Relaxed structures: P-3m1 Sb2Te(0001) on C2/m TiO(20-1)

5 cells of Sb2Te(0001) on 3 of TiO(20-1), with [11-20] along [010]; the film is strained by +0.7% and −4.3% in the plane and +3.1% along its normal. The learned potential PET-MAD placed the film on the substrate, for up to three pairs of terminations. DFT then relaxed up to 6 Å on each side of the interface, with the rest of the substrate held and the rest of the film rigid, and the same atoms of each slab alone.

The interface (45 O, 30 Sb, 15 Te and 45 Ti atoms), relaxed in r2SCAN+rVV10:
135
Lattice="4.1283 0 0 -2.0641 18.8165 0 0 0 43.2" pbc="T T F"
O 4.122 0.028 7.09
O 2.061 1.86 7.101
O -0.009 4.126 7.12
O 2.058 6.3 7.09
O -0.004 8.132 7.101
O 2.055 10.398 7.12
O -0.006 12.572 7.09
O 2.061 14.405 7.101
O -0.009 16.67 7.12
Ti -0.006 2.164 7.232
Ti -0.005 6.035 7.196
Ti 2.058 8.437 7.232
Ti 2.06 12.308 7.196
Ti -0.006 14.709 7.232
Ti -0.005 18.58 7.196
Ti 2.06 2.054 9.16
Ti -0.002 4.051 9.163
O -0.003 6.194 9.165
Ti 2.061 6.241 9.177
Ti -0.004 8.326 9.16
Ti 2.062 10.323 9.163
Ti -0.004 12.513 9.177
O 2.061 12.466 9.165
Ti 2.06 14.599 9.16
Ti -0.002 16.595 9.163
O -0.003 18.738 9.165
Ti 2.061 18.785 9.177
O 2.061 4.139 9.25
O -0.003 10.411 9.25
O 2.061 16.684 9.25
Ti -0.003 1.941 11.126
Ti 2.061 8.213 11.126
Ti -0.003 14.485 11.126
O 2.061 2.069 11.241
O 0 4.072 11.247
O 2.058 6.206 11.249
O -0.003 8.341 11.241
O 2.064 10.344 11.247
O -0.007 12.478 11.249
O 2.061 14.613 11.241
O 0 16.616 11.247
O 2.058 18.75 11.249
Ti 2.064 4.197 11.357
Ti 0 10.469 11.357
Ti 2.064 16.742 11.357
O -0.002 2.013 13.229
Ti 2.062 6.16 13.237
O 2.063 8.293 13.233
O -0.002 14.561 13.236
Ti 2.062 18.692 13.244
Ti 2.062 2.107 13.284
Ti -0.002 4.136 13.28
O -0.002 6.253 13.35
Ti -0.001 8.392 13.297
Ti 2.063 10.409 13.298
Ti -0.002 12.425 13.252
Ti 2.062 14.663 13.303
Ti -0.002 16.677 13.301
O 2.062 12.522 13.384
O -0.002 18.787 13.359
Ti 2.062 4.048 15.233
Ti 2.062 16.599 15.243
O 2.062 2.083 15.333
O -0.002 4.231 15.306
O 2.062 6.175 15.309
Ti -0.002 10.312 15.27
O 2.062 10.505 15.342
O -0.002 12.449 15.335
O 2.062 18.727 15.324
O -0.002 8.343 15.359
O 2.062 14.63 15.376
O -0.002 16.796 15.36
Ti 2.062 0.101 15.483
Ti -0.002 6.364 15.47
Ti 2.062 12.65 15.515
Ti -0.002 0.066 17.332
Ti 2.062 1.986 17.332
Ti -0.002 4.226 17.309
Ti 2.062 6.284 17.322
Ti -0.002 12.599 17.337
O 2.062 16.717 17.349
O 2.062 4.104 17.351
Ti -0.002 8.193 17.365
O -0.002 10.351 17.388
Ti 2.062 10.445 17.351
Ti 2.062 14.572 17.39
Ti -0.002 16.826 17.395
O -0.002 2.16 17.475
O 2.062 8.352 17.455
O -0.002 14.699 17.501
Te 2.061 0.079 19.333
Te -0.001 6.121 19.32
Te 2.062 12.469 19.252
Te 2.06 15.831 20.7
Te 2.07 9.13 20.905
Sb 2.061 18.189 22.25
Sb 2.065 12.043 22.343
Sb 0.002 14.17 22.387
Sb 0.006 7.9 22.502
Sb 2.067 4.035 22.806
Te 0.001 17.499 24.296
Te 0.004 2.521 24.388
Te 2.071 6.27 24.496
Te 0.005 9.998 24.642
Te 2.07 13.77 24.836
Sb 2.069 1.133 26.59
Sb 0.005 4.897 26.59
Sb 2.069 8.66 26.59
Sb 0.005 12.423 26.59
Sb 2.069 16.187 26.59
Te 2.071 3.627 28.318
Te 0.007 7.39 28.318
Te 2.071 11.154 28.318
Te 0.007 14.917 28.318
Te 2.071 18.68 28.318
Sb 0.003 2.443 30.994
Sb 2.067 6.206 30.994
Sb 0.003 9.97 30.994
Sb 2.067 13.733 30.994
Sb 0.003 17.496 30.994
Sb 2.069 1.151 32.544
Sb 0.004 4.914 32.544
Sb 2.069 8.677 32.544
Sb 0.005 12.441 32.544
Sb 2.069 16.204 32.544
Sb 2.068 3.59 34.904
Sb 0.004 7.353 34.904
Sb 2.068 11.117 34.904
Sb 0.004 14.88 34.904
Sb 2.068 18.643 34.904
Sb 0.004 2.297 36.456
Sb 2.068 6.06 36.456
Sb 0.004 9.823 36.456
Sb 2.068 13.587 36.456
Sb 0.004 17.35 36.456

The strained slab of P-3m1 Sb2Te(0001) alone (30 Sb and 15 Te atoms), relaxed in r2SCAN+rVV10:
45
Lattice="4.1283 0 0 -2.0641 18.8165 0 0 0 28.8" pbc="T T F"
Te 2.067 1.349 6.612
Te 0.002 5.112 6.612
Te 2.067 8.875 6.614
Te 0.002 12.639 6.614
Te 2.067 16.403 6.614
Sb 0.002 0.053 8.319
Sb 2.066 3.815 8.319
Sb 0.001 7.577 8.32
Sb 2.065 11.341 8.319
Sb 0.001 15.105 8.32
Te 0.001 2.51 10.317
Te 2.065 6.273 10.317
Te 0.001 10.036 10.317
Te 2.065 13.8 10.317
Te 0.001 17.563 10.317
Sb 2.064 1.171 12.305
Sb 0 4.934 12.305
Sb 2.064 8.697 12.305
Sb 0 12.461 12.305
Sb 2.064 16.224 12.305
Te 2.066 3.664 14.033
Te 0.002 7.428 14.033
Te 2.066 11.191 14.033
Te 0.002 14.954 14.033
Te 2.066 18.718 14.033
Sb -0.003 2.48 16.709
Sb 2.061 6.244 16.709
Sb -0.003 10.007 16.709
Sb 2.061 13.77 16.709
Sb -0.003 17.534 16.709
Sb 2.063 1.188 18.259
Sb -0.001 4.951 18.259
Sb 2.063 8.715 18.259
Sb -0.001 12.478 18.259
Sb 2.063 16.241 18.259
Sb 2.063 3.627 20.619
Sb -0.002 7.391 20.619
Sb 2.063 11.154 20.619
Sb -0.002 14.917 20.619
Sb 2.063 18.68 20.619
Sb -0.002 2.334 22.171
Sb 2.062 6.097 22.171
Sb -0.002 9.861 22.171
Sb 2.062 13.624 22.171
Sb -0.002 17.387 22.171

The interface (45 O, 30 Sb, 15 Te and 45 Ti atoms), relaxed in r2SCAN+rVV10:
135
Lattice="4.1283 0 0 -2.0641 18.8165 0 0 0 43.2" pbc="T T F"
O 4.122 0.028 7.309
O 2.061 1.86 7.32
O -0.009 4.126 7.339
O 2.058 6.3 7.309
O -0.004 8.132 7.32
O 2.055 10.398 7.339
O -0.006 12.572 7.309
O 2.061 14.405 7.32
O -0.009 16.67 7.339
Ti -0.005 6.035 7.415
Ti 2.06 12.308 7.415
Ti -0.005 18.58 7.415
Ti -0.006 2.164 7.451
Ti 2.058 8.437 7.451
Ti -0.006 14.709 7.451
Ti 2.06 2.054 9.379
Ti -0.002 4.051 9.382
O -0.003 6.194 9.384
Ti 2.061 6.241 9.396
Ti -0.004 8.326 9.379
Ti 2.062 10.323 9.382
Ti -0.004 12.513 9.396
O 2.061 12.466 9.384
Ti 2.06 14.599 9.379
Ti -0.002 16.595 9.382
O -0.003 18.738 9.384
Ti 2.061 18.785 9.396
O 2.061 4.139 9.469
O -0.003 10.411 9.469
O 2.061 16.684 9.469
Ti -0.003 1.941 11.345
Ti 2.061 8.213 11.345
Ti -0.003 14.485 11.345
O 2.061 2.069 11.46
O 0 4.072 11.466
O 2.058 6.206 11.468
O -0.003 8.341 11.46
O 2.064 10.344 11.466
O -0.007 12.478 11.468
O 2.061 14.613 11.46
O 0 16.616 11.466
O 2.058 18.75 11.468
Ti 2.064 4.197 11.576
Ti 0 10.469 11.576
Ti 2.064 16.742 11.576
O 2.078 8.29 13.449
O -0.002 2.015 13.451
Ti 2.063 2.089 13.515
Ti 0.014 4.127 13.505
Ti 2.077 6.165 13.469
Ti 0.012 8.359 13.504
Ti 2.074 10.412 13.507
Ti 0 12.442 13.478
O -0.007 14.564 13.456
Ti 2.057 14.649 13.52
Ti -0.014 16.677 13.511
Ti 2.051 18.716 13.474
O 0.016 6.235 13.57
O 2.062 12.524 13.583
O -0.014 18.785 13.574
Ti 2.089 4.026 15.392
Ti 0.012 10.307 15.419
Ti 2.044 16.587 15.418
O 2.106 6.147 15.548
O 0.058 8.329 15.546
O 2.036 2.074 15.598
O 0.02 4.242 15.564
O 2.078 10.524 15.556
O -0.002 12.432 15.569
O 2.049 14.631 15.612
O -0.024 16.811 15.563
O 2.031 18.71 15.561
Ti 2.032 0.137 15.692
Ti 0.047 6.358 15.706
Ti 2.055 12.683 15.712
O 2.074 4.17 17.444
O 0.017 10.418 17.486
O 2.041 16.716 17.488
Ti 4.06 0.067 17.573
O -0.075 2.084 17.629
Ti 0.029 4.116 17.634
Ti 2.212 6.29 17.563
Ti 0.114 8.321 17.566
Ti 2.083 10.362 17.565
Ti 0.002 12.601 17.576
Ti -0.021 16.709 17.582
Ti 1.998 2.095 17.723
O 2.199 8.291 17.705
Ti 2.027 14.604 17.71
O -0.038 14.661 17.711
Sb 2.071 12.383 19.461
Sb -0.081 18.743 19.535
Sb 3.27 5.278 20.163
Sb 0.762 8.984 20.428
Sb 1.22 3.304 20.552
Sb 1.714 15.723 20.636
Sb 2.855 7.64 21.876
Sb 0.756 11.552 21.89
Sb 1.67 18.299 21.941
Sb -0.342 14.512 22.185
Sb -0.419 17.117 24.186
Sb -0.503 9.634 24.338
Sb 3.625 2.074 24.354
Sb 1.55 5.832 24.374
Sb 1.606 13.391 24.427
Sb 1.569 0.79 25.914
Sb -0.495 4.554 25.914
Sb 1.569 8.317 25.914
Sb -0.495 12.08 25.914
Sb 1.569 15.844 25.914
Te 1.569 3.371 28.592
Te -0.495 7.134 28.592
Te 1.569 10.897 28.592
Te -0.495 14.661 28.592
Te 1.569 18.424 28.592
Sb 3.634 2.097 30.321
Sb 1.57 5.86 30.321
Sb -0.495 9.623 30.321
Sb 1.569 13.386 30.321
Sb -0.495 17.15 30.321
Te 1.57 0.772 32.28
Te -0.494 4.535 32.28
Te 1.57 8.299 32.28
Te -0.494 12.062 32.28
Te 1.57 15.825 32.28
Sb 1.574 3.224 34.28
Sb -0.49 6.987 34.28
Sb 1.574 10.751 34.28
Sb -0.49 14.514 34.28
Sb 1.574 18.277 34.28
Te 3.638 1.934 35.988
Te 1.573 5.697 35.988
Te -0.491 9.461 35.988
Te 1.573 13.224 35.988
Te -0.491 16.988 35.988

The strained slab of P-3m1 Sb2Te(0001) alone (30 Sb and 15 Te atoms), relaxed in r2SCAN+rVV10:
45
Lattice="4.1283 0 0 -2.0641 18.8165 0 0 0 28.8" pbc="T T F"
Sb 1.597 1.003 6.573
Sb -0.467 4.767 6.572
Sb 1.597 8.53 6.571
Sb -0.467 12.294 6.572
Sb 1.597 16.057 6.571
Sb 1.596 3.488 8.12
Sb -0.468 7.252 8.119
Sb 1.596 11.015 8.119
Sb -0.468 14.779 8.119
Sb 1.596 18.541 8.12
Sb 3.662 2.097 10.552
Sb 1.598 5.86 10.552
Sb -0.466 9.623 10.553
Sb 1.598 13.387 10.552
Sb -0.466 17.15 10.553
Sb 1.597 0.813 12.097
Sb -0.467 4.576 12.097
Sb 1.597 8.34 12.097
Sb -0.467 12.103 12.097
Sb 1.597 15.866 12.097
Te 1.597 3.393 14.775
Te -0.467 7.157 14.775
Te 1.597 10.92 14.775
Te -0.467 14.683 14.775
Te 1.597 18.447 14.775
Sb 3.662 2.119 16.504
Sb 1.598 5.883 16.504
Sb -0.467 9.646 16.504
Sb 1.598 13.409 16.504
Sb -0.467 17.173 16.504
Te 1.598 0.795 18.463
Te -0.466 4.558 18.463
Te 1.598 8.322 18.463
Te -0.466 12.085 18.463
Te 1.598 15.848 18.463
Sb 1.602 3.247 20.463
Sb -0.462 7.01 20.463
Sb 1.602 10.774 20.463
Sb -0.462 14.537 20.463
Sb 1.602 18.3 20.463
Te 3.666 1.957 22.171
Te 1.602 5.72 22.171
Te -0.463 9.484 22.171
Te 1.602 13.247 22.171
Te -0.463 17.01 22.171

The interface (45 O, 30 Sb, 15 Te and 45 Ti atoms), relaxed in r2SCAN+rVV10:
135
Lattice="4.1283 0 0 -2.0641 18.8165 0 0 0 43.2" pbc="T T F"
O -0.009 1.949 7.122
O 2.057 4.112 7.105
O 2.055 8.221 7.122
O -0.007 10.384 7.105
O -0.009 14.493 7.122
O 2.057 16.656 7.105
Ti 2.052 6.131 7.433
Ti -0.012 12.403 7.433
Ti 2.052 18.675 7.433
Ti 2.053 2.026 7.451
Ti -0.007 4.067 7.511
Ti -0.012 8.298 7.451
Ti 2.057 10.34 7.511
Ti 2.053 14.57 7.451
Ti -0.007 16.612 7.511
Ti -0.005 6.106 9.305
Ti 2.06 12.378 9.305
Ti -0.005 18.65 9.305
Ti 0 2.046 9.354
O 2.064 1.974 9.449
O -0.01 4.082 9.444
O 2.059 6.196 9.444
O 0 8.246 9.449
Ti 2.064 8.319 9.354
O 2.054 10.354 9.444
O -0.005 12.468 9.444
O 2.064 14.519 9.449
Ti 0 14.591 9.354
O -0.01 16.627 9.444
O 2.059 18.74 9.444
O 0.001 6.154 11.438
O 2.065 12.426 11.438
O 0.001 18.698 11.438
Ti 2.058 1.984 11.489
Ti 0.001 4.036 11.47
Ti 2.066 6.209 11.503
Ti -0.006 8.256 11.489
Ti 2.065 10.308 11.47
Ti 0.002 12.482 11.503
Ti 2.058 14.528 11.489
Ti 0.001 16.58 11.47
Ti 2.066 18.754 11.503
O 2.063 4.091 11.559
O -0.001 10.364 11.559
O 2.063 16.636 11.559
Ti -0.004 1.881 13.379
Ti 2.07 8.159 13.393
Ti 0.001 14.433 13.397
O 2.06 2.098 13.518
O -0.003 4.02 13.517
O 2.065 6.198 13.538
O 0.008 8.377 13.535
O 2.076 10.296 13.534
O 0.014 12.468 13.536
O 2.065 14.649 13.54
O -0.002 16.563 13.541
O 2.057 18.737 13.543
Ti 2.061 4.219 13.662
Ti 0.014 10.487 13.671
Ti 2.061 16.761 13.678
O -0.008 2.027 15.489
O 2.078 8.308 15.511
O 0.01 14.579 15.517
Ti 2.057 2.13 15.597
Ti -0.004 4.132 15.564
Ti 2.064 6.192 15.608
O 0.002 6.267 15.637
Ti 0.017 8.425 15.637
Ti 2.094 10.406 15.6
Ti 0.041 12.458 15.595
Ti 2.071 14.69 15.648
Ti -0.011 16.684 15.614
Ti 2.042 18.726 15.622
O -0.021 18.8 15.65
O 2.103 12.531 15.652
Ti 2.068 4.02 17.537
O 2.065 2.091 17.611
O 0.007 4.295 17.567
Ti 0.067 10.24 17.632
O 2.128 10.595 17.624
O 0.079 12.348 17.605
O -0.046 16.889 17.643
Ti 2.013 0.203 17.705
O 2.049 6.104 17.654
Ti -0.023 6.405 17.68
O -0.007 8.303 17.679
Ti 2.165 12.72 17.697
O 2.082 14.603 17.689
Ti 2.028 16.555 17.661
O 2.018 18.662 17.669
Te 1.589 1.134 20.496
Te -0.476 5.308 20.505
Te 1.468 8.99 20.534
Te -0.769 12.659 20.526
Te 1.54 16.368 20.578
Sb 3.628 -0.001 22.245
Sb 1.503 3.911 22.287
Sb -0.537 7.674 22.264
Sb 1.489 11.328 22.319
Sb -0.635 15.076 22.323
Te 3.609 2.574 24.145
Te 1.482 6.283 24.172
Te -0.649 10.085 24.252
Te 1.515 13.828 24.282
Te -0.518 17.557 24.277
Sb 1.499 1.183 26.272
Sb 3.563 4.946 26.272
Sb 1.499 8.71 26.272
Sb -0.565 12.473 26.272
Sb 1.499 16.236 26.272
Te 1.501 3.677 28
Te -0.563 7.44 28
Te 1.501 11.203 28
Te -0.563 14.967 28
Te 1.501 18.73 28
Sb 3.561 2.493 30.676
Sb 1.497 6.256 30.676
Sb -0.567 10.019 30.676
Sb 1.497 13.783 30.676
Sb -0.567 17.546 30.676
Sb 1.499 1.2 32.226
Sb 3.563 4.964 32.226
Sb 1.499 8.727 32.226
Sb -0.565 12.49 32.226
Sb 1.499 16.253 32.226
Sb 1.498 3.64 34.586
Sb -0.566 7.403 34.586
Sb 1.498 11.166 34.586
Sb -0.566 14.93 34.586
Sb 1.498 18.693 34.586
Sb 3.562 2.346 36.138
Sb 1.498 6.11 36.138
Sb -0.566 9.873 36.138
Sb 1.498 13.636 36.138
Sb -0.566 17.4 36.138
